Relaxed structures from a DFT study of an O vacancy holding one H in amorphous In-Ga-Zn oxide (In:Ga:Zn = 4:2:3)

They can include metastable forms and reference structures, such as a clean host or a free molecule. Learned potentials proposed many of the starting structures, and made any amorphous part.

A periodic cell (Ga16HIn32O95Zn24, charge -1), relaxed in HSE06:
168
Lattice="12.9054 0 0 0 12.9054 0 0 0 12.9054" pbc="T T T"
O 11.176 8.958 0.022
O 11.925 12.034 0.034
O 9.463 1.593 0.09
O 11.141 4.075 0.054
Ga 11.315 5.908 0.056
O 0.191 6.533 0.407
O 8.644 10.535 0.357
O 2.544 4.289 0.575
In 0.285 8.695 0.638
In 6.339 10.543 0.747
In 9.005 8.391 0.781
In 11.296 1.006 0.863
O 6.659 1.054 0.852
O 5.2 6.351 1.03
O 0.51 1.303 1.119
O 9.969 6.568 1.136
O 2.329 8.836 1.072
Zn 6.289 2.954 1.157
O 3.446 1.841 1.339
In 10.794 10.711 1.261
Ga 3.124 0.022 1.355
O 7.001 8.639 1.425
O 4.588 11.816 1.431
Zn 8.336 0.475 1.535
Zn 1.624 2.885 1.525
O 8.032 3.787 1.528
Zn 3.938 5.03 1.845
O 10.011 12.482 2.018
O 12.709 10.141 2.096
O 5.261 3.783 2.606
Zn 0.749 6.101 2.585
O 9.776 9.277 2.581
O 6.986 11.43 2.59
In 6.047 7.318 2.711
O 11.97 5.335 2.76
Zn 2.539 8.135 2.794
O 2.619 5.985 2.889
O 11.482 1.727 3.041
Ga 8.508 3.211 3.134
Ga 5.349 12.09 3.115
O 2.408 12.851 3.061
Zn 4.232 2.168 3.161
In 10.1 6.238 3.237
In 0.563 0.908 3.34
O 8.587 1.36 3.413
O 1.136 3.042 3.409
O 8.094 6.694 3.443
In 8.154 10.005 3.54
O 0.705 7.885 3.599
O 4.188 8.074 3.704
O 5.53 0.848 3.809
In 11.946 3.606 3.855
Ga 0.034 10.379 3.865
In 10.257 0.119 4.007
O 9.85 4.153 3.986
O 12.257 12.128 4.047
O 4.237 11.15 4.217
O 6.592 8.88 4.292
O 5.568 5.957 4.473
O 7.315 3.343 4.604
Zn 3.593 6.386 4.614
Zn 7.104 1.34 4.724
Ga 5.567 4.114 4.695
O 3.902 3.225 4.771
Ga 2.779 12.256 4.825
O 9.022 11.366 4.945
O 11.803 9.481 5.007
Ga 12.547 7.784 5.111
O 11.071 6.664 5.161
O 1.435 10.839 5.182
O 1.331 0.788 5.33
In 7.286 7.122 5.317
In 4.798 9.439 5.251
In 1.987 3.605 5.427
O 12.822 3.745 5.733
Zn 8.89 4.009 5.741
O 10.884 0.574 5.918
O 2.538 5.598 5.992
O 3.744 0.063 6.236
O 8.663 8.489 6.204
In 12.724 12.389 6.196
In 10.173 10.001 6.268
O 8.338 5.67 6.471
Zn 7.782 11.937 6.5
O 7.949 1.059 6.633
O 5.869 4.026 6.641
O 0.796 7.869 6.593
In 2.367 9.402 6.639
O 6.181 10.725 6.575
O 10.087 3.136 6.942
In 9.973 6.797 7.007
O 6.189 7.553 7.116
Zn 2.392 1.072 7.164
Ga 9.836 1.352 7.164
Ga 1.691 6.408 7.41
O 11.592 11.087 7.443
Zn 4.73 11.783 7.371
O 2.55 3.051 7.515
Zn 6.977 2.558 7.578
In 11.972 3.861 7.599
O 10.831 8.453 7.623
In 7.279 9.275 7.711
Zn 4.364 3.632 7.833
O 8.764 10.835 7.78
O 0.813 0.025 7.909
H 3.238 11.099 7.867
In 6.702 5.649 7.955
O 0.503 5.322 8.272
O 10.817 5.489 8.529
In 12.338 9.328 8.535
O 1.388 9.857 8.509
O 2.806 7.176 8.673
O 10.434 0.738 8.788
O 5.486 2.241 8.825
O 7.791 3.92 8.805
Zn 10.221 11.56 8.935
O 12.726 2.631 9.095
O 2.913 0.9 9.212
O 5.202 4.921 9.205
O 8.129 6.747 9.198
O 5.397 12.11 9.162
Zn 12.41 0.711 9.254
In 2.081 11.794 9.283
Ga 4.694 0.798 9.627
In 1.804 2.873 9.586
Ga 12.288 6.013 9.699
O 6.869 9.47 9.817
Zn 3.824 5.999 9.93
O 0.015 7.711 9.876
In 9.255 5.067 9.99
In 2.002 8.525 10.149
O 11.162 10.034 10.131
In 6.5 3.437 10.432
O 10.191 3.255 10.484
Ga 7.319 7.755 10.514
O 3.255 10.373 10.463
Zn 5.235 10.63 10.493
O 2.911 4.297 10.65
O 9.44 12.12 10.631
O 0.495 12.419 10.55
In 9.555 1.253 10.833
O 7.469 1.589 10.857
O 0.081 4.72 10.93
O 10.835 6.36 11.132
Zn 10.772 8.351 11.076
In 8.33 10.592 11.218
Ga 11.827 3.317 11.345
O 5.923 6.927 11.284
O 4.743 1.127 11.445
Zn 12.339 10.94 11.405
O 2.951 7.073 11.467
O 8.724 8.45 11.506
O 1.757 2.042 11.573
O 11.959 1.519 11.672
O 7.965 4.678 11.656
O 0.964 9.628 11.749
O 6.521 11.647 11.808
Ga 6.429 0.598 12.015
In 1.676 5.503 12.053
Ga 0.773 0.551 12.165
In 3.596 2.788 12.224
O 5.499 3.698 12.331
O 4.832 9.589 12.497
Zn 6.395 5.5 12.562
Zn 4.576 7.682 12.552
In 2.851 10.338 12.6
Zn 9.186 3.603 12.886
O 2.176 12.281 12.86

A periodic cell (Ga16In32O96Zn24), relaxed in r2SCAN:
168
Lattice="12.9054 0 0 0 12.9054 0 0 0 12.9054" pbc="T T T"
O 11.199 8.984 0.032
O 9.423 1.642 0.11
O 11.155 4.047 0.063
Ga 11.377 5.876 0.06
O 11.952 12.046 0.08
O 0.239 6.535 0.44
O 8.648 10.529 0.355
O 2.555 4.29 0.633
In 9.069 8.381 0.73
In 0.304 8.69 0.763
In 6.397 10.464 0.764
In 11.275 1.043 0.875
O 6.629 1.052 0.872
O 5.171 6.263 0.935
O 0.512 1.303 1.141
Zn 6.28 2.966 1.139
O 10.016 6.541 1.122
O 7.003 8.423 1.121
O 2.36 8.911 1.289
In 10.743 10.733 1.294
O 3.457 1.813 1.353
O 4.62 11.779 1.436
Ga 3.151 12.892 1.38
Zn 8.334 0.531 1.515
Zn 1.617 2.874 1.52
O 7.989 3.877 1.51
Zn 3.916 5.035 1.893
O 9.981 12.526 2.015
O 12.662 10.194 2.134
In 6.333 7.016 2.482
O 5.255 3.786 2.614
Zn 0.847 6.078 2.569
O 9.715 9.229 2.609
O 6.976 11.252 2.671
O 12.052 5.323 2.768
O 2.73 6.173 2.914
O 11.485 1.74 3.035
Ga 8.479 3.281 3.114
Zn 2.494 8.306 3.058
Ga 5.371 12.021 3.134
O 2.419 12.823 3.095
Zn 4.245 2.131 3.156
In 10.178 6.23 3.207
In 0.575 0.906 3.345
O 8.555 1.426 3.38
O 1.152 3.046 3.411
O 8.132 6.519 3.443
O 0.565 7.848 3.52
In 8.159 9.905 3.773
O 5.505 0.786 3.853
In 11.956 3.602 3.882
Ga 12.886 10.416 3.897
In 10.241 0.2 4.01
O 9.86 4.161 3.98
O 6.348 8.658 3.969
O 12.242 12.167 4.109
O 4.221 11.074 4.206
O 5.463 6.02 4.369
O 7.289 3.403 4.598
Zn 7.083 1.378 4.692
Ga 5.517 4.148 4.668
O 3.917 3.149 4.79
Zn 3.511 6.363 4.751
O 3.242 8.317 4.84
Ga 2.791 12.176 4.836
O 9.087 11.499 4.928
Ga 12.495 7.734 5.061
O 11.817 9.464 5.06
O 11.032 6.625 5.182
In 7.254 7.126 5.249
O 1.41 10.819 5.165
In 4.976 9.474 5.31
O 1.354 0.878 5.365
In 1.966 3.428 5.459
Zn 8.872 4.051 5.723
O 8.527 8.807 5.735
O 12.804 3.696 5.776
O 10.898 0.705 5.931
O 2.497 5.437 6.064
In 10.167 10.092 6.234
In 12.7 12.492 6.237
O 8.334 5.742 6.446
O 6.378 10.837 6.373
O 3.572 12.688 6.42
In 2.137 9.301 6.518
Zn 7.871 12.077 6.468
O 7.955 1.156 6.604
O 5.825 4.123 6.616
O 0.664 7.76 6.632
O 10.036 3.227 6.986
In 10.019 6.739 7.054
O 6.267 7.643 7.053
O 4.005 9.778 7.129
Zn 2.386 1.03 7.243
Ga 9.818 1.431 7.186
Ga 1.663 6.306 7.442
O 11.595 11.107 7.442
Zn 4.768 11.562 7.372
Zn 6.949 2.619 7.52
O 2.547 2.986 7.577
In 11.962 3.821 7.644
O 10.565 8.534 7.67
In 7.304 9.394 7.663
Zn 4.334 3.661 7.819
O 8.784 10.919 7.788
O 0.768 0.05 7.983
In 6.687 5.697 7.953
O 0.527 5.223 8.364
In 12.281 9.296 8.469
O 1.361 9.931 8.462
O 10.848 5.496 8.558
O 2.771 7.14 8.662
O 10.405 0.765 8.794
O 5.466 2.209 8.764
O 7.768 3.935 8.777
Zn 10.257 11.579 8.963
O 5.326 12.011 9.136
O 12.68 2.628 9.203
O 5.18 4.92 9.183
O 8.159 6.76 9.15
O 2.903 0.817 9.255
Zn 12.354 0.709 9.354
In 1.989 11.797 9.379
Ga 4.704 0.746 9.588
In 1.783 2.892 9.629
Ga 12.313 5.998 9.751
O 0.012 7.724 9.804
O 6.882 9.494 9.784
Zn 3.831 6.013 9.936
In 9.248 5.069 9.984
In 2.006 8.548 10.11
O 11.197 10.024 10.128
In 6.482 3.385 10.395
O 3.216 10.394 10.445
O 10.192 3.272 10.477
Ga 7.349 7.78 10.471
Zn 5.219 10.584 10.521
O 0.421 12.391 10.618
O 2.938 4.294 10.689
O 9.534 12.118 10.69
O 7.453 1.542 10.837
In 9.55 1.267 10.851
O 0.108 4.724 10.994
O 10.875 6.363 11.148
Zn 10.813 8.349 11.069
O 5.925 6.924 11.186
In 8.347 10.603 11.193
Ga 11.843 3.3 11.328
O 4.746 1.095 11.411
O 8.776 8.459 11.443
O 2.979 7.106 11.463
Zn 12.312 10.879 11.483
O 1.726 2.018 11.604
O 7.961 4.665 11.634
O 11.917 1.5 11.682
O 0.987 9.569 11.824
O 6.526 11.622 11.812
Ga 6.416 0.569 12.029
In 1.727 5.521 12.088
Ga 0.741 0.507 12.227
In 3.592 2.747 12.235
O 5.5 3.661 12.309
Zn 6.373 5.473 12.448
Zn 4.638 7.681 12.508
O 4.835 9.585 12.457
In 2.854 10.305 12.658
Zn 9.186 3.647 12.893
O 2.183 12.264 12.885

A periodic cell (Ga16HIn32O95Zn24, charge +1), relaxed in r2SCAN:
168
Lattice="12.9054 0 0 0 12.9054 0 0 0 12.9054" pbc="T T T"
O 9.436 1.639 0.106
O 11.147 4.087 0.051
Ga 11.345 5.915 0.079
O 11.146 8.929 0.066
O 11.802 11.989 0.081
O 0.211 6.567 0.417
O 8.602 10.491 0.369
O 2.536 4.297 0.605
In 9.011 8.35 0.748
In 0.268 8.724 0.768
In 6.382 10.465 0.784
O 6.617 1.041 0.895
In 11.276 0.985 0.86
O 5.163 6.246 0.948
O 0.515 1.32 1.075
Zn 6.248 2.949 1.145
O 9.944 6.509 1.121
O 6.942 8.399 1.133
O 2.343 8.91 1.239
O 3.45 1.852 1.322
In 10.675 10.699 1.316
Ga 3.133 0.035 1.353
O 4.578 11.794 1.424
Zn 8.337 0.559 1.52
Zn 1.605 2.896 1.511
O 7.962 3.871 1.492
Zn 3.896 5.003 1.88
O 9.934 12.504 2.048
O 12.627 10.217 2.135
In 6.308 7.002 2.521
O 5.238 3.782 2.619
Zn 0.811 6.075 2.576
O 9.668 9.181 2.636
O 12.008 5.341 2.724
O 6.934 11.235 2.691
O 2.694 6.148 2.86
O 11.471 1.736 3.008
Zn 2.488 8.29 2.991
Zn 4.22 2.132 3.149
Ga 8.459 3.299 3.105
Ga 5.343 12.048 3.115
O 2.399 12.866 3.069
In 10.15 6.265 3.221
In 0.551 0.923 3.326
O 8.549 1.444 3.386
O 1.123 3.053 3.392
O 8.104 6.54 3.491
O 0.555 7.859 3.493
In 11.927 3.617 3.837
In 8.123 9.885 3.79
O 5.483 0.798 3.865
Ga 12.861 10.441 3.894
In 10.214 0.197 4.02
O 9.838 4.182 3.973
O 6.327 8.672 4.022
O 12.224 12.195 4.108
O 4.191 11.132 4.214
O 5.443 5.999 4.38
O 7.269 3.405 4.593
Zn 7.077 1.377 4.689
Ga 5.495 4.125 4.68
Zn 3.476 6.331 4.685
O 3.272 8.275 4.726
O 3.894 3.13 4.795
Ga 2.736 12.221 4.821
O 11.785 9.478 5.043
O 9.033 11.46 4.957
Ga 12.516 7.772 5.054
O 11.059 6.639 5.175
O 1.371 10.859 5.154
In 7.172 7.119 5.295
In 4.889 9.505 5.297
O 1.376 0.911 5.359
In 1.938 3.374 5.459
O 12.777 3.721 5.741
Zn 8.839 4.054 5.709
O 8.505 8.737 5.846
O 10.866 0.677 5.942
O 2.463 5.42 6.008
In 12.69 12.492 6.233
In 10.157 10.077 6.258
O 8.31 5.745 6.455
In 2.301 9.43 6.517
O 6.277 10.748 6.471
Zn 7.834 12.025 6.506
O 3.463 12.584 6.483
O 7.92 1.108 6.607
O 5.81 4.087 6.628
O 0.716 7.831 6.617
O 9.982 3.205 6.969
In 9.998 6.771 7.007
O 6.147 7.616 7.124
Ga 9.784 1.407 7.195
Zn 2.358 1.038 7.331
Ga 1.609 6.317 7.332
Zn 4.828 11.703 7.356
Zn 6.945 2.586 7.525
O 11.601 11.088 7.451
O 2.53 2.998 7.614
In 11.901 3.832 7.582
O 10.603 8.52 7.688
In 7.323 9.319 7.709
O 8.762 10.885 7.811
Zn 4.333 3.618 7.854
O 0.731 0.052 7.983
In 6.693 5.645 7.957
H 3.7 7.444 8.034
O 0.616 5.195 8.373
In 12.341 9.272 8.441
O 10.877 5.517 8.524
O 2.935 7.118 8.54
O 1.428 9.921 8.501
O 10.381 0.75 8.804
O 5.479 2.177 8.781
O 7.783 3.909 8.777
Zn 10.276 11.549 8.964
O 12.615 2.661 9.131
O 5.407 11.981 9.125
O 2.965 0.685 9.218
O 5.194 4.886 9.194
O 8.132 6.753 9.159
Zn 12.355 0.751 9.337
In 1.963 11.799 9.402
Ga 4.726 0.706 9.611
In 1.625 3.288 9.586
Ga 12.319 6.003 9.742
O 0.185 7.657 9.69
O 6.848 9.452 9.811
In 9.254 5.067 9.963
O 11.251 9.97 10.118
Zn 4.088 6.01 10.225
In 2.003 8.614 10.21
In 6.511 3.358 10.405
O 10.161 3.271 10.497
Ga 7.307 7.74 10.493
O 3.24 10.397 10.469
Zn 5.229 10.586 10.549
O 0.4 12.427 10.628
O 2.956 4.426 10.733
O 9.545 12.068 10.689
In 9.554 1.232 10.852
O 7.462 1.517 10.859
O 0.142 4.686 10.941
O 10.919 6.39 11.121
Zn 10.752 8.369 11.09
O 5.847 6.891 11.193
In 8.32 10.588 11.205
Ga 11.805 3.318 11.348
O 4.744 1.088 11.425
O 1.735 2.117 11.453
O 2.983 7.163 11.457
O 8.729 8.425 11.462
Zn 12.278 10.928 11.477
O 7.958 4.693 11.626
O 11.925 1.515 11.664
O 0.962 9.625 11.842
O 6.516 11.62 11.823
Ga 0.803 0.636 12.136
Ga 6.408 0.565 12.052
In 1.704 5.584 12.119
In 3.576 2.773 12.18
O 5.496 3.658 12.297
Zn 6.391 5.449 12.502
O 4.825 9.601 12.487
Zn 4.647 7.716 12.616
In 2.852 10.362 12.687
O 2.185 12.333 12.831
Zn 9.18 3.645 12.888

A periodic cell (Ga16HIn32O95Zn24, charge +1), relaxed in HSE06:
168
Lattice="12.9054 0 0 0 12.9054 0 0 0 12.9054" pbc="T T T"
O 11.133 4.123 0.048
O 9.48 1.637 0.089
Ga 11.336 5.947 0.068
O 11.135 8.933 0.068
O 11.755 11.972 0.072
O 0.206 6.58 0.41
O 8.581 10.498 0.368
O 2.529 4.299 0.595
In 9.005 8.365 0.759
In 0.252 8.74 0.763
In 6.372 10.461 0.795
In 11.304 0.962 0.853
O 6.643 1.051 0.88
O 5.186 6.257 0.967
O 0.528 1.31 1.071
Zn 6.249 2.953 1.147
O 9.96 6.542 1.141
O 6.947 8.402 1.15
O 2.309 8.939 1.239
O 3.453 1.856 1.315
In 10.656 10.702 1.321
Ga 3.129 0.04 1.356
O 4.585 11.822 1.428
Zn 8.37 0.596 1.506
Zn 1.624 2.886 1.527
O 7.974 3.849 1.505
Zn 3.901 5.013 1.871
O 12.599 10.209 2.14
O 9.951 12.516 2.051
In 6.329 7.006 2.535
O 5.234 3.779 2.622
Zn 0.799 6.088 2.57
O 9.644 9.221 2.625
O 12.01 5.32 2.744
O 6.903 11.202 2.705
O 2.688 6.144 2.856
O 11.494 1.731 3.01
Zn 2.47 8.282 2.982
Ga 8.468 3.294 3.119
Ga 5.338 12.059 3.114
O 2.404 12.888 3.076
Zn 4.227 2.134 3.162
In 10.156 6.233 3.224
In 0.557 0.923 3.342
O 8.568 1.446 3.393
O 1.134 3.041 3.407
O 8.12 6.547 3.503
O 0.544 7.856 3.491
In 11.943 3.602 3.843
In 8.115 9.888 3.799
O 5.5 0.802 3.861
Ga 12.849 10.444 3.893
In 10.225 0.193 4.018
O 9.85 4.169 3.978
O 6.332 8.659 4.036
O 12.227 12.197 4.114
O 4.184 11.145 4.205
O 5.463 5.995 4.384
O 7.278 3.405 4.598
Zn 7.092 1.382 4.688
Ga 5.504 4.128 4.685
Zn 3.483 6.34 4.677
O 3.289 8.279 4.702
O 3.894 3.151 4.8
Ga 2.722 12.218 4.824
O 11.776 9.476 5.036
O 9.036 11.458 4.953
Ga 12.517 7.78 5.054
O 1.371 10.845 5.141
O 11.063 6.644 5.171
In 7.187 7.121 5.305
In 4.878 9.52 5.262
O 1.354 0.887 5.366
In 1.949 3.398 5.469
O 12.789 3.722 5.742
Zn 8.853 4.061 5.715
O 8.492 8.759 5.83
O 10.859 0.668 5.938
O 2.469 5.43 6.013
In 10.152 10.064 6.249
In 12.676 12.49 6.235
O 8.332 5.754 6.464
In 2.312 9.437 6.517
O 6.258 10.738 6.47
Zn 7.835 12.007 6.499
O 3.476 12.608 6.46
O 7.926 1.097 6.614
O 5.828 4.078 6.634
O 0.735 7.834 6.598
O 10.001 3.195 6.965
In 10.028 6.752 7.005
O 6.193 7.589 7.143
Ga 9.791 1.403 7.195
Zn 2.344 1.024 7.334
Ga 1.611 6.327 7.33
O 11.587 11.078 7.433
Zn 4.79 11.671 7.361
Zn 6.938 2.565 7.54
O 2.537 2.994 7.622
In 11.911 3.832 7.576
O 10.622 8.504 7.661
In 7.303 9.323 7.697
O 8.755 10.859 7.797
Zn 4.347 3.612 7.861
O 0.722 0.022 7.981
In 6.712 5.629 7.965
H 3.68 7.472 8.038
O 0.611 5.209 8.366
In 12.328 9.286 8.444
O 10.877 5.503 8.525
O 2.933 7.12 8.545
O 1.411 9.914 8.508
O 10.386 0.747 8.805
O 5.477 2.167 8.798
O 7.786 3.892 8.784
Zn 10.252 11.542 8.955
O 12.643 2.663 9.094
O 5.389 11.969 9.124
O 2.968 0.632 9.203
O 5.211 4.884 9.199
O 8.133 6.716 9.194
Zn 12.368 0.763 9.333
In 1.946 11.779 9.406
Ga 4.718 0.693 9.612
In 1.62 3.315 9.58
Ga 12.312 6.008 9.739
O 0.173 7.661 9.674
O 6.848 9.443 9.8
In 9.253 5.042 9.964
O 11.245 9.982 10.11
Zn 4.081 6.011 10.211
In 1.979 8.609 10.214
In 6.515 3.347 10.408
O 10.173 3.258 10.496
Ga 7.309 7.74 10.49
O 3.222 10.376 10.475
Zn 5.216 10.581 10.55
O 0.411 12.437 10.637
O 2.942 4.439 10.728
O 9.487 12.074 10.661
In 9.546 1.227 10.845
O 7.464 1.519 10.871
O 0.136 4.691 10.94
O 10.918 6.402 11.115
Zn 10.731 8.387 11.095
O 5.847 6.901 11.197
In 8.296 10.594 11.219
O 4.748 1.101 11.417
O 1.773 2.121 11.424
Ga 11.796 3.331 11.376
O 2.964 7.162 11.456
O 8.712 8.442 11.472
Zn 12.283 10.937 11.473
O 7.959 4.674 11.621
O 11.966 1.537 11.675
O 0.95 9.622 11.84
O 6.498 11.615 11.832
Ga 6.4 0.561 12.051
Ga 0.836 0.662 12.122
In 1.698 5.585 12.12
In 3.582 2.785 12.179
O 5.494 3.661 12.287
Zn 6.385 5.452 12.486
O 4.806 9.607 12.515
Zn 4.648 7.716 12.613
In 2.834 10.359 12.68
O 2.189 12.329 12.836
Zn 9.181 3.64 12.894

A periodic cell (Ga16HIn32O95Zn24, charge +1), relaxed in r2SCAN:
168
Lattice="12.9054 0 0 0 12.9054 0 0 0 12.9054" pbc="T T T"
O 11.165 8.914 0.036
O 9.446 1.637 0.095
O 11.128 4.079 0.12
Ga 11.352 5.91 0.102
O 11.838 11.975 0.089
O 0.224 6.547 0.43
O 8.626 10.48 0.364
O 2.554 4.281 0.612
In 9.048 8.336 0.727
In 0.286 8.708 0.728
In 6.409 10.441 0.779
O 6.62 1.034 0.868
In 11.283 0.965 0.854
O 5.178 6.233 0.93
O 0.529 1.315 1.064
Zn 6.252 2.946 1.131
O 6.985 8.377 1.113
O 9.977 6.511 1.161
Ga 3.128 0.008 1.299
O 3.458 1.824 1.316
O 2.337 8.927 1.29
In 10.698 10.682 1.313
O 4.593 11.796 1.405
Zn 8.344 0.557 1.496
Zn 1.628 2.877 1.516
O 7.956 3.868 1.499
Zn 3.902 5.026 1.879
O 9.94 12.49 2.03
O 12.62 10.148 2.136
In 6.363 6.958 2.479
O 5.249 3.792 2.609
Zn 0.838 6.113 2.618
O 9.693 9.175 2.625
O 6.936 11.232 2.686
O 12.056 5.344 2.765
O 2.722 6.166 2.911
O 11.493 1.702 3.006
Zn 2.491 8.31 3.05
O 2.324 12.73 2.968
Zn 4.229 2.158 3.125
Ga 8.481 3.291 3.099
Ga 5.364 12.094 3.075
In 0.554 0.878 3.311
In 10.193 6.263 3.255
O 8.566 1.434 3.367
O 1.156 3.001 3.406
O 8.138 6.5 3.486
O 0.593 7.875 3.598
In 11.953 3.587 3.824
In 8.152 9.886 3.771
O 5.488 0.828 3.858
Ga 12.879 10.334 3.897
In 10.222 0.165 4.007
O 9.871 4.161 3.962
O 6.363 8.65 3.96
O 12.237 12.116 4.092
O 4.229 11.201 4.23
O 5.471 6 4.365
O 7.291 3.399 4.584
Zn 7.103 1.373 4.678
Ga 5.522 4.129 4.667
Zn 3.537 6.364 4.734
Ga 2.656 12.118 4.716
O 3.902 3.153 4.779
O 3.321 8.313 4.796
O 9.021 11.472 4.958
O 11.773 9.439 5.074
O 11.088 6.604 5.228
Ga 12.543 7.748 5.154
In 4.966 9.53 5.211
O 1.41 10.721 5.156
O 1.451 0.73 5.326
In 7.208 7.108 5.27
In 1.978 3.525 5.439
O 12.812 3.691 5.723
Zn 8.863 4.051 5.698
O 8.514 8.751 5.791
O 10.907 0.674 5.912
O 2.482 5.504 6.062
In 12.673 12.404 6.199
In 10.141 10.07 6.253
O 8.324 5.728 6.449
O 6.271 10.711 6.473
Zn 7.786 12.018 6.517
O 7.942 1.097 6.587
O 5.825 4.083 6.612
O 3.335 12.351 6.58
O 0.732 7.832 6.709
In 2.397 9.296 6.654
O 10.004 3.187 6.947
In 9.994 6.75 7.047
H 2.53 11.986 6.984
O 6.216 7.603 7.088
Ga 9.81 1.387 7.165
Zn 2.22 1.152 7.349
O 11.576 11.074 7.449
Zn 6.97 2.583 7.5
Ga 1.703 6.352 7.49
Zn 4.645 11.144 7.517
O 2.539 3.043 7.58
In 11.915 3.833 7.557
O 10.568 8.519 7.703
In 7.354 9.288 7.705
Zn 4.357 3.607 7.849
O 8.749 10.884 7.804
O 0.784 12.836 7.927
In 6.686 5.648 7.953
O 0.599 5.182 8.398
In 12.326 9.264 8.442
O 10.871 5.484 8.535
O 1.4 9.935 8.529
O 5.491 2.137 8.731
O 2.85 7.193 8.675
O 10.394 0.732 8.779
O 7.784 3.895 8.766
O 12.701 2.565 8.972
Zn 10.259 11.537 8.967
O 2.966 0.642 9.14
O 8.154 6.736 9.146
O 5.348 11.887 9.102
O 5.193 4.867 9.197
Zn 12.371 0.701 9.264
Ga 4.731 0.654 9.532
In 1.982 11.767 9.511
In 1.59 3.339 9.591
Ga 12.297 5.976 9.762
O 0.043 7.678 9.796
O 6.883 9.445 9.809
In 9.248 5.039 9.967
Zn 3.959 6.095 9.995
O 11.225 9.989 10.111
In 2 8.537 10.165
In 6.491 3.333 10.377
O 10.207 3.26 10.485
Ga 7.336 7.73 10.488
O 3.253 10.347 10.487
Zn 5.247 10.544 10.584
O 0.369 12.437 10.612
O 2.954 4.441 10.707
O 9.545 12.081 10.693
In 9.563 1.237 10.832
O 7.47 1.509 10.837
O 0.135 4.641 10.957
Zn 10.808 8.333 11.058
O 10.893 6.33 11.151
O 5.864 6.892 11.153
In 8.351 10.57 11.198
O 4.755 1.072 11.352
O 1.753 2.1 11.424
Ga 11.786 3.323 11.443
O 8.769 8.409 11.446
O 2.983 7.159 11.519
Zn 12.272 10.912 11.472
O 7.952 4.656 11.616
O 11.94 1.521 11.68
O 0.973 9.613 11.82
O 6.538 11.604 11.819
Ga 6.406 0.552 12.022
Ga 0.801 0.639 12.124
In 3.583 2.761 12.147
In 1.731 5.575 12.125
O 5.496 3.627 12.283
Zn 6.35 5.438 12.428
O 4.846 9.579 12.503
Zn 4.652 7.683 12.562
In 2.859 10.315 12.678
O 2.207 12.317 12.756
Zn 9.156 3.637 12.895
